Relaxed point defects in HfTiPd6 (P63/mmc)

Each is one defect in a periodic cell, named by the atoms that it adds and removes. Nearby atoms may have rearranged, and its site needn't be the most stable one. Unless it was free, the lattice is the bulk crystal's, which may come from another functional.

One interstitial H atom (HHf6Pd36Ti6), relaxed in r2SCAN with the lattice free:
49
Lattice="0 0 9.155 8.3514 4.8217 0 -8.3514 4.8217 0" pbc="T T T"
Pd -2.782 3.191 2.269
Ti 0.002 3.21 2.335
Pd 2.786 3.191 2.269
Pd -6.941 5.631 2.269
Pd -4.197 5.635 2.267
Pd -1.373 5.631 2.269
Pd 1.378 5.631 2.269
Pd 4.201 5.635 2.267
Pd 6.945 5.631 2.269
Ti -2.782 8.032 2.266
Pd 0.002 8.005 2.267
Ti 2.786 8.032 2.266
Pd -1.39 2.406 4.558
Pd 1.395 2.406 4.558
Pd -5.566 4.817 4.555
Hf -2.786 4.82 4.551
Pd 0.002 4.818 4.558
Hf 2.79 4.82 4.551
Pd 5.571 4.817 4.555
Pd -4.173 7.23 4.555
Pd -1.391 7.228 4.555
Pd 1.395 7.228 4.555
Pd 4.178 7.23 4.555
Hf 0.002 9.634 4.551
Pd 0.002 1.602 6.832
Pd -4.193 4.004 6.847
Pd -1.39 4.014 6.832
Pd 1.395 4.014 6.832
Pd 4.198 4.004 6.847
Ti -5.527 6.403 6.826
Pd -2.782 6.447 6.847
Pd 2.787 6.447 6.847
Ti 5.532 6.403 6.826
Ti 0.002 6.469 6.826
Pd -1.408 8.824 6.847
Pd 1.413 8.824 6.847
H 0.002 3.21 8.2
Pd -4.17 2.411 9.133
Pd -1.406 2.397 9.141
Pd 1.41 2.397 9.141
Pd 4.175 2.411 9.133
Pd -5.571 4.818 9.133
Hf -2.806 4.832 9.148
Pd 0.002 4.836 9.141
Hf 2.811 4.832 9.148
Pd 5.576 4.818 9.133
Pd -1.392 7.223 9.133
Pd 1.397 7.223 9.133
Hf 0.002 9.61 9.148

One interstitial O atom (Hf8OPd48Ti8), relaxed in r2SCAN with the lattice free:
65
Lattice="0 0.0463 -9.1394 -5.6186 -9.6388 0.0488 -5.6186 9.6388 -0.0488" pbc="T T T"
Pd -7.009 7.297 -9.17
Hf -5.605 -9.554 -9.062
Pd -9.821 -2.342 -9.121
Hf -5.605 0.034 -9.138
Pd -6.952 2.459 -9.138
Pd -4.259 2.459 -9.138
O -5.605 -7.825 -7.801
Pd -6.989 -4.001 -6.863
Pd -4.222 -4.001 -6.863
Pd -8.41 3.189 -6.893
Ti -5.605 3.218 -6.896
Pd -2.801 3.189 -6.893
Pd -6.989 5.652 -6.898
Pd -4.222 5.652 -6.898
Pd -5.605 8.01 -6.888
Ti -5.605 -6.318 -6.759
Ti -8.401 -1.601 -6.836
Pd -5.605 -1.63 -6.845
Ti -2.809 -1.601 -6.836
Pd -9.631 0.651 -6.767
Pd -1.579 0.651 -6.767
Pd -6.982 0.835 -6.847
Pd -4.229 0.835 -6.847
Pd -7.014 -7.22 -4.555
Pd -5.605 -4.781 -4.565
Pd -9.818 -2.388 -4.555
Pd -7.009 -2.403 -4.559
Pd -4.201 -2.403 -4.559
Hf -5.605 0.006 -4.554
Pd -9.816 2.419 -4.604
Pd -7.004 2.438 -4.595
Pd -4.207 2.438 -4.595
Hf -8.408 4.833 -4.63
Pd -5.605 4.846 -4.609
Hf -2.803 4.833 -4.63
Pd -7.012 7.251 -4.604
Hf -11.224 0.003 -4.543
Pd -8.373 0.016 -4.502
Pd -2.838 0.016 -4.502
Pd -5.605 -7.982 -2.283
Pd -6.984 -5.564 -2.325
Pd -4.227 -5.564 -2.325
Pd -8.433 -3.165 -2.275
Ti -5.605 -3.215 -2.262
Pd -2.778 -3.165 -2.275
Pd -9.808 -0.789 -2.26
Pd -7.02 -0.821 -2.269
Pd -4.191 -0.821 -2.269
Pd -1.403 -0.789 -2.26
Ti -8.39 1.632 -2.315
Pd -5.605 1.639 -2.31
Ti -2.821 1.632 -2.315
Pd -6.984 4.024 -2.324
Pd -4.226 4.024 -2.324
Ti -5.605 6.459 -2.312
Pd -9.625 2.426 -0.242
Pd -1.586 2.426 -0.242
Hf -8.397 4.831 -0.052
Pd -5.605 4.846 -0.052
Hf -8.433 -4.808 -0.003
Pd -5.605 -4.849 -0.013
Pd -7.006 -2.426 0.005
Pd -4.205 -2.426 0.005
Pd -8.388 -0.015 -0.006
Pd -2.823 -0.015 -0.006

One interstitial N atom (Hf8NPd48Ti8), relaxed in r2SCAN with the lattice free:
65
Lattice="0 -0.0249 -9.138 -5.6031 -9.6522 -0.0263 -5.6031 9.6522 0.0263" pbc="T T T"
Pd -4.216 -7.262 -9.139
Hf -8.403 -4.845 -9.138
Pd -5.632 -4.849 -9.124
Hf -2.8 -4.844 -9.12
Pd -9.804 -2.433 -9.142
Pd -7.002 -2.433 -9.142
Pd -4.202 -2.439 -9.139
Pd -8.403 -0.047 -9.127
Pd -6.986 2.39 -9.113
Pd -5.571 4.803 -9.097
Pd -7.001 7.214 -9.113
Ti -5.611 -6.465 -6.872
Pd -6.99 -4.022 -6.859
Pd -4.224 -4.037 -6.86
Pd -5.594 -1.66 -6.86
Ti -8.403 -1.616 -6.852
Ti -2.8 -1.645 -6.854
Pd -9.781 0.756 -6.885
Pd -7.025 0.756 -6.885
Pd -4.174 0.787 -6.863
Pd -1.425 0.787 -6.863
Pd -8.403 3.173 -6.864
Pd -2.8 3.176 -6.855
Ti -5.592 3.187 -6.846
Pd -6.978 5.616 -6.833
Pd -4.213 5.63 -6.833
Pd -5.609 7.992 -6.834
Pd -4.346 -7.282 -4.726
Pd -6.857 2.37 -4.7
Hf -8.403 -4.832 -4.581
Pd -5.626 -4.824 -4.583
Hf -2.8 -4.821 -4.593
Pd -9.801 -2.421 -4.58
Pd -7.005 -2.421 -4.58
Pd -4.204 -2.433 -4.574
Pd -8.403 -0.017 -4.594
Hf -5.587 -0.022 -4.583
Pd -2.8 -0.031 -4.585
Hf -0.012 -0.022 -4.583
Pd -4.156 2.397 -4.556
Pd -1.443 2.397 -4.556
Pd -5.577 4.828 -4.557
Pd -6.998 7.219 -4.548
N -8.403 3.106 -3.315
Pd -5.626 -8.014 -2.304
Pd -7.013 -5.639 -2.286
Pd -8.403 -3.18 -2.291
Ti -5.612 -3.196 -2.277
Pd -2.8 -3.177 -2.286
Pd -9.785 -0.811 -2.299
Pd -7.021 -0.811 -2.299
Pd -4.178 -0.814 -2.296
Pd -1.421 -0.814 -2.296
Pd -5.577 1.638 -2.278
Ti -2.8 1.624 -2.292
Pd -4.189 4.013 -2.26
Ti -5.591 6.456 -2.251
Pd -4.33 -5.541 -2.218
Ti -8.403 1.586 -2.234
Pd -6.873 4.111 -2.192
Hf -5.599 0.002 -0.02
Pd -2.8 -0.006 -0.009
Hf -0.001 0.002 -0.02
Pd -4.193 2.407 0.005
Pd -1.407 2.407 0.005

One interstitial B atom (BHf8Pd48Ti8), relaxed in r2SCAN with the lattice free:
65
Lattice="0 0 -9.2007 -5.5736 -9.6538 0 -5.5736 9.6538 0" pbc="T T T"
Hf -5.572 -0.003 -9.195
Hf -8.306 4.855 -9.183
Hf -2.838 4.855 -9.183
Hf -5.572 9.59 -9.183
Pd -5.572 -4.771 -9.139
Pd -9.701 2.381 -9.139
Pd -1.443 2.381 -9.139
Pd -6.955 -4.008 -6.895
Pd -4.189 -4.008 -6.895
Ti -8.347 -1.605 -6.905
Pd -5.572 -1.633 -6.909
Ti -2.797 -1.605 -6.905
Pd -9.732 0.802 -6.895
Pd -6.984 0.812 -6.909
Pd -4.16 0.812 -6.909
Pd -1.412 0.802 -6.895
Pd -8.349 3.198 -6.895
Ti -5.572 3.202 -6.905
Pd -2.795 3.198 -6.895
Pd -6.94 5.643 -6.912
Pd -4.204 5.643 -6.912
Pd -5.572 8.013 -6.912
Ti -5.572 -6.439 -6.781
Pd -5.572 -4.828 -4.601
Pd -9.751 -2.415 -4.614
Pd -6.966 -2.418 -4.605
Pd -4.178 -2.418 -4.605
Pd -8.361 -0.002 -4.605
Hf -5.572 -0.003 -4.617
Pd -2.783 -0.002 -4.605
Pd -9.751 2.41 -4.601
Pd -6.967 2.412 -4.605
Pd -4.177 2.412 -4.605
Pd -1.393 2.41 -4.601
Hf -8.332 4.84 -4.65
Pd -5.572 4.823 -4.614
Hf -2.812 4.84 -4.65
Pd -6.967 7.238 -4.614
Hf -5.572 9.62 -4.65
Pd -5.572 -8.093 -2.327
Pd -7.005 -5.611 -2.327
Pd -4.139 -5.611 -2.327
Pd -8.362 -3.2 -2.311
Pd -2.782 -3.2 -2.311
Ti -5.572 -3.12 -2.33
Pd -9.735 -0.82 -2.311
Pd -6.985 -0.819 -2.307
Pd -4.159 -0.819 -2.307
Pd -1.408 -0.82 -2.311
Ti -8.272 1.556 -2.33
Pd -5.572 1.629 -2.307
Ti -2.872 1.556 -2.33
Pd -6.946 4.012 -2.311
Pd -4.198 4.012 -2.311
Ti -5.572 6.433 -2.317
B -5.572 -6.439 -1.106
Pd -6.972 -2.415 -0.009
Pd -4.172 -2.415 -0.009
Pd -8.361 -0.009 -0.009
Pd -2.783 -0.009 -0.009
Pd -6.961 2.416 -0.009
Pd -4.183 2.416 -0.009
Pd -5.572 4.824 -0.01
Pd -6.965 7.238 -0.01
Pd -4.178 7.238 -0.01

One interstitial He atom (HeHf8Pd48Ti8), relaxed in r2SCAN with the lattice free:
65
Lattice="0 -0.0257 -9.1551 -5.57 -9.6916 -0.0271 -11.1402 0.0001 0" pbc="T T T"
Pd -11.145 -4.881 -9.167
Pd -12.541 -2.466 -9.158
Pd -9.75 -2.466 -9.158
Pd -8.346 -0.051 -9.15
Pd -2.805 -0.051 -9.151
Hf -8.36 -4.867 -9.148
Pd -5.575 -4.904 -9.096
Hf -2.789 -4.867 -9.149
Ti -5.576 -6.944 -7.165
Pd -15.272 -8.952 -6.881
Pd -7.018 -8.952 -6.881
Pd -12.554 -8.881 -6.888
Pd -9.736 -8.881 -6.888
Pd -13.961 -6.501 -6.882
Ti -11.145 -6.5 -6.9
Pd -8.329 -6.501 -6.882
Pd -12.503 -4.065 -6.866
Pd -9.787 -4.065 -6.866
Pd -7.009 -3.919 -6.858
Pd -4.141 -3.919 -6.859
Pd -11.145 -1.678 -6.87
Ti -8.346 -1.693 -6.868
Ti -2.805 -1.693 -6.868
Pd -5.575 -1.619 -6.875
He -5.576 -5.568 -6.158
Pd -13.929 -9.687 -4.594
Hf -11.145 -9.676 -4.6
Pd -8.361 -9.687 -4.594
Hf -5.575 -9.7 -4.588
Pd -12.539 -7.261 -4.606
Pd -9.751 -7.261 -4.606
Pd -6.972 -7.262 -4.567
Pd -4.178 -7.262 -4.567
Pd -11.145 -4.851 -4.574
Hf -8.368 -4.848 -4.57
Hf -2.782 -4.849 -4.571
Pd -9.754 -2.43 -4.58
Pd -6.983 -2.371 -4.577
Pd -4.167 -2.371 -4.578
Pd -1.395 -2.43 -4.58
Pd -5.575 -4.656 -4.304
Ti -13.93 -8.109 -2.357
Ti -8.36 -8.109 -2.357
Pd -11.145 -8.052 -2.316
Pd -5.575 -8.075 -2.318
Pd -12.516 -5.672 -2.297
Pd -9.774 -5.672 -2.297
Pd -6.967 -5.697 -2.251
Pd -4.183 -5.697 -2.251
Ti -11.145 -3.258 -2.305
Pd -8.356 -3.217 -2.294
Pd -2.794 -3.217 -2.294
Pd -9.731 -0.837 -2.288
Pd -6.987 -0.814 -2.286
Pd -4.164 -0.814 -2.286
Pd -1.419 -0.837 -2.288
Ti -5.576 -3.223 -2.232
Pd -15.287 -7.312 -0.062
Pd -7.003 -7.312 -0.063
Hf -11.145 -9.681 -0.029
Pd -12.536 -7.272 -0.022
Pd -9.754 -7.272 -0.022
Pd -6.956 -2.425 -0.025
Pd -4.195 -2.424 -0.026
Hf -11.145 -0.046 -0.016

One interstitial F atom (FHf8Pd48Ti8), relaxed in r2SCAN with the lattice free:
65
Lattice="0 -0.0112 -9.1691 -5.5924 -9.6901 -0.0118 -11.1847 0 0" pbc="T T T"
Pd -12.523 -7.301 -9.169
Pd -9.82 -7.301 -9.169
F -5.579 -7.373 -7.722
Pd -15.245 -9.068 -6.886
Pd -7.098 -9.068 -6.886
Pd -12.564 -8.891 -6.888
Pd -9.779 -8.891 -6.888
Pd -13.958 -6.522 -6.921
Ti -11.172 -6.484 -6.908
Pd -8.385 -6.522 -6.921
Pd -12.551 -4.056 -6.901
Pd -9.793 -4.056 -6.901
Pd -6.967 -4.034 -6.902
Pd -4.191 -4.034 -6.902
Pd -11.172 -1.702 -6.904
Pd -5.579 -1.66 -6.892
Ti -8.394 -1.594 -6.857
Ti -2.765 -1.594 -6.857
Ti -5.579 -6.088 -6.444
Pd -13.954 -9.689 -4.554
Pd -8.389 -9.689 -4.554
Pd -15.362 -7.289 -4.624
Pd -12.565 -7.275 -4.609
Pd -9.778 -7.275 -4.609
Pd -6.981 -7.289 -4.624
Hf -13.948 -4.863 -4.62
Pd -11.172 -4.856 -4.607
Hf -8.395 -4.863 -4.62
Pd -12.569 -2.444 -4.602
Pd -9.774 -2.444 -4.602
Pd -6.995 -2.397 -4.606
Pd -4.164 -2.397 -4.606
Hf -11.172 -0.049 -4.606
Hf -5.579 -0.015 -4.588
Pd -5.579 -4.702 -4.448
Pd -5.579 -8.086 -2.38
Ti -13.938 -8.086 -2.314
Pd -11.172 -8.076 -2.321
Ti -8.406 -8.086 -2.314
Pd -12.546 -5.684 -2.317
Pd -9.798 -5.684 -2.317
Pd -6.962 -5.662 -2.34
Pd -4.197 -5.662 -2.34
Ti -11.172 -3.244 -2.292
Pd -8.375 -3.229 -2.316
Pd -2.784 -3.229 -2.316
Pd -9.752 -0.852 -2.304
Pd -1.406 -0.852 -2.304
Pd -6.989 -0.85 -2.296
Pd -4.17 -0.85 -2.296
Ti -5.579 -3.23 -2.184
Pd -15.194 -7.375 -0.28
Pd -7.15 -7.375 -0.28
Pd -5.579 -4.871 -0.072
Hf -11.172 -0.079 -0.061
Hf -13.963 -4.876 -0.035
Pd -11.172 -4.86 -0.027
Hf -8.38 -4.876 -0.035
Pd -12.573 -2.456 -0.021
Pd -9.771 -2.456 -0.021
Pd -6.978 -2.453 -0.009
Pd -4.181 -2.453 -0.009
Pd -8.344 -0.067 -0.01
Pd -2.815 -0.067 -0.01
Hf -5.579 -0.031 -0.011
